Relaxed structures from a DFT study of CH2 adsorbed on bare Cu(111)

They can include metastable forms and reference structures, such as a clean host or a free molecule. Learned potentials proposed many of the starting structures, and made any amorphous part.

A slab (CCu64H2), relaxed in rev-vdW-DF2 with the first 32 atoms held:
67
Lattice="10.204 0 0 -5.102 8.8369 0 0 0 23.3059" pbc="T T F"
Cu 0 1.473 5.066
Cu 2.551 1.473 5.066
Cu 5.102 1.473 5.066
Cu 7.653 1.473 5.066
Cu -1.276 3.682 5.066
Cu 1.276 3.682 5.066
Cu 3.826 3.682 5.066
Cu 6.378 3.682 5.066
Cu -2.551 5.891 5.066
Cu 0 5.891 5.066
Cu 2.551 5.891 5.066
Cu 5.102 5.891 5.066
Cu -3.826 8.1 5.066
Cu -1.276 8.1 5.066
Cu 1.276 8.1 5.066
Cu 3.826 8.1 5.066
Cu 1.276 0.737 7.15
Cu 3.826 0.737 7.15
Cu 6.378 0.737 7.15
Cu 8.928 0.737 7.15
Cu 0 2.946 7.15
Cu 2.551 2.946 7.15
Cu 5.102 2.946 7.15
Cu 7.653 2.946 7.15
Cu -1.276 5.155 7.15
Cu 1.276 5.155 7.15
Cu 3.826 5.155 7.15
Cu 6.378 5.155 7.15
Cu -2.551 7.364 7.15
Cu 0 7.364 7.15
Cu 2.552 7.364 7.15
Cu 5.102 7.364 7.15
Cu 2.514 0.02 9.228
Cu 5.071 0.02 9.213
Cu 7.627 0.015 9.216
Cu 10.181 0.018 9.225
Cu 1.248 2.225 9.21
Cu 3.778 2.221 9.238
Cu 6.348 2.229 9.206
Cu 8.922 2.213 9.242
Cu -0.026 4.433 9.216
Cu 2.524 4.434 9.217
Cu 5.076 4.432 9.204
Cu 7.62 4.433 9.208
Cu -1.312 6.642 9.21
Cu 1.247 6.644 9.219
Cu 3.803 6.643 9.214
Cu 6.342 6.664 9.239
Cu -1.287 8.102 11.246
Cu -0.031 1.523 11.336
Cu 5.067 1.495 11.263
Cu 7.611 1.495 11.267
Cu 2.506 1.551 11.346
Cu -1.323 3.712 11.273
Cu 1.242 3.737 11.271
Cu 3.799 3.715 11.273
Cu 6.339 3.699 11.276
Cu -2.587 5.903 11.269
Cu -0.039 5.91 11.279
Cu 2.511 5.913 11.28
Cu 5.056 5.894 11.27
Cu 1.238 8.125 11.282
Cu 3.764 8.098 11.257
Cu -3.89 8.073 11.378
C 1.283 0.7 12.704
H 0.402 1.015 13.308
H 2.086 0.544 13.444

A slab (CCu64H2), relaxed in vdW-DF2 with the first 32 atoms held:
67
Lattice="10.6168 0 0 -5.3084 9.1944 0 0 0 24.2489" pbc="T T F"
Cu 0 1.533 5.271
Cu 2.655 1.533 5.271
Cu 5.308 1.533 5.271
Cu 7.963 1.533 5.271
Cu -1.327 3.831 5.271
Cu 1.327 3.831 5.271
Cu 3.981 3.831 5.271
Cu 6.636 3.831 5.271
Cu -2.655 6.13 5.271
Cu 0 6.13 5.271
Cu 2.655 6.13 5.271
Cu 5.308 6.13 5.271
Cu -3.981 8.428 5.271
Cu -1.327 8.428 5.271
Cu 1.327 8.428 5.271
Cu 3.981 8.428 5.271
Cu 1.327 0.766 7.439
Cu 3.981 0.766 7.439
Cu 6.636 0.766 7.439
Cu 9.289 0.766 7.439
Cu 0 3.065 7.439
Cu 2.655 3.065 7.439
Cu 5.308 3.065 7.439
Cu 7.963 3.065 7.439
Cu -1.327 5.363 7.439
Cu 1.327 5.363 7.439
Cu 3.981 5.363 7.439
Cu 6.636 5.363 7.439
Cu -2.655 7.662 7.439
Cu 0 7.662 7.439
Cu 2.655 7.662 7.439
Cu 5.308 7.662 7.439
Cu 2.624 0.017 9.615
Cu 5.288 0.021 9.576
Cu 7.944 0.01 9.584
Cu 10.606 0.007 9.591
Cu -1.316 2.292 9.616
Cu 1.316 2.304 9.591
Cu 3.929 2.3 9.627
Cu 6.616 2.315 9.575
Cu -0.018 4.609 9.584
Cu 2.641 4.605 9.585
Cu 5.294 4.606 9.571
Cu 7.939 4.606 9.575
Cu -1.356 6.903 9.576
Cu 1.308 6.907 9.588
Cu 3.968 6.904 9.585
Cu 6.609 6.94 9.628
Cu 5.294 1.548 11.726
Cu 7.938 1.548 11.733
Cu -1.353 3.844 11.734
Cu 6.619 3.841 11.738
Cu 1.306 3.898 11.716
Cu 3.975 3.865 11.73
Cu -2.675 6.135 11.726
Cu -0.026 6.138 11.744
Cu 2.628 6.145 11.741
Cu 5.276 6.118 11.73
Cu -1.293 8.409 11.682
Cu 1.307 8.447 11.744
Cu 3.913 8.413 11.716
Cu -0.029 1.549 11.778
Cu 2.644 1.645 11.895
Cu -4.084 8.381 11.895
C 1.464 0.687 13.237
H 0.673 1.143 13.847
H 2.185 0.273 13.948

A slab (CCu64H2), relaxed in RPBE with the first 32 atoms held:
67
Lattice="10.3882 0 0 -5.1941 8.9965 0 0 0 23.7268" pbc="T T F"
Cu 0 1.5 5.158
Cu 2.598 1.5 5.158
Cu 5.194 1.5 5.158
Cu 7.792 1.5 5.158
Cu -1.299 3.749 5.158
Cu 1.299 3.749 5.158
Cu 3.895 3.749 5.158
Cu 6.493 3.749 5.158
Cu -2.598 5.998 5.158
Cu 0 5.998 5.158
Cu 2.598 5.998 5.158
Cu 5.194 5.998 5.158
Cu -3.895 8.247 5.158
Cu -1.299 8.247 5.158
Cu 1.299 8.247 5.158
Cu 3.895 8.247 5.158
Cu 1.299 0.75 7.279
Cu 3.895 0.75 7.279
Cu 6.493 0.75 7.279
Cu 9.089 0.75 7.279
Cu 0 2.999 7.279
Cu 2.598 2.999 7.279
Cu 5.194 2.999 7.279
Cu 7.792 2.999 7.279
Cu -1.299 5.248 7.279
Cu 1.299 5.248 7.279
Cu 3.895 5.248 7.279
Cu 6.493 5.248 7.279
Cu -2.598 7.497 7.279
Cu 0 7.497 7.279
Cu 2.598 7.497 7.279
Cu 5.194 7.497 7.279
Cu 2.558 0.021 9.394
Cu 5.162 0.021 9.375
Cu 7.763 0.016 9.379
Cu 10.364 0.018 9.388
Cu 1.271 2.264 9.376
Cu 3.841 2.259 9.407
Cu 6.462 2.27 9.369
Cu 9.086 2.251 9.41
Cu -0.028 4.513 9.379
Cu 2.57 4.513 9.38
Cu 5.167 4.512 9.367
Cu 7.757 4.513 9.371
Cu -1.336 6.763 9.373
Cu 1.269 6.765 9.382
Cu 3.872 6.763 9.377
Cu 6.456 6.789 9.407
Cu -1.305 8.246 11.438
Cu -0.025 1.542 11.541
Cu 5.158 1.522 11.458
Cu 7.749 1.523 11.462
Cu -1.346 3.777 11.467
Cu 1.264 3.808 11.464
Cu 3.867 3.782 11.466
Cu 6.453 3.767 11.47
Cu -2.635 6.01 11.463
Cu -0.041 6.017 11.474
Cu 2.556 6.02 11.474
Cu 5.147 6 11.464
Cu 3.828 8.243 11.453
Cu 1.26 8.272 11.476
Cu 2.544 1.58 11.566
Cu -3.969 8.228 11.591
C 1.319 0.709 12.929
H 0.452 1.066 13.528
H 2.098 0.492 13.679

The free adsorbate (CH2, net moment 2 μB), relaxed in rev-vdW-DF2:
3
CH2
C -0.161 -0.207 -0.085
H -0.63 0.392 0.689
H 0.792 -0.186 -0.604

The free adsorbate (CH2, net moment 2 μB), relaxed in vdW-DF2:
3
CH2
C -0.161 -0.206 -0.085
H -0.624 0.389 0.683
H 0.785 -0.183 -0.598

The free adsorbate (CH2, net moment 2 μB), relaxed in RPBE:
3
CH2
C -0.162 -0.207 -0.085
H -0.63 0.393 0.689
H 0.792 -0.185 -0.604
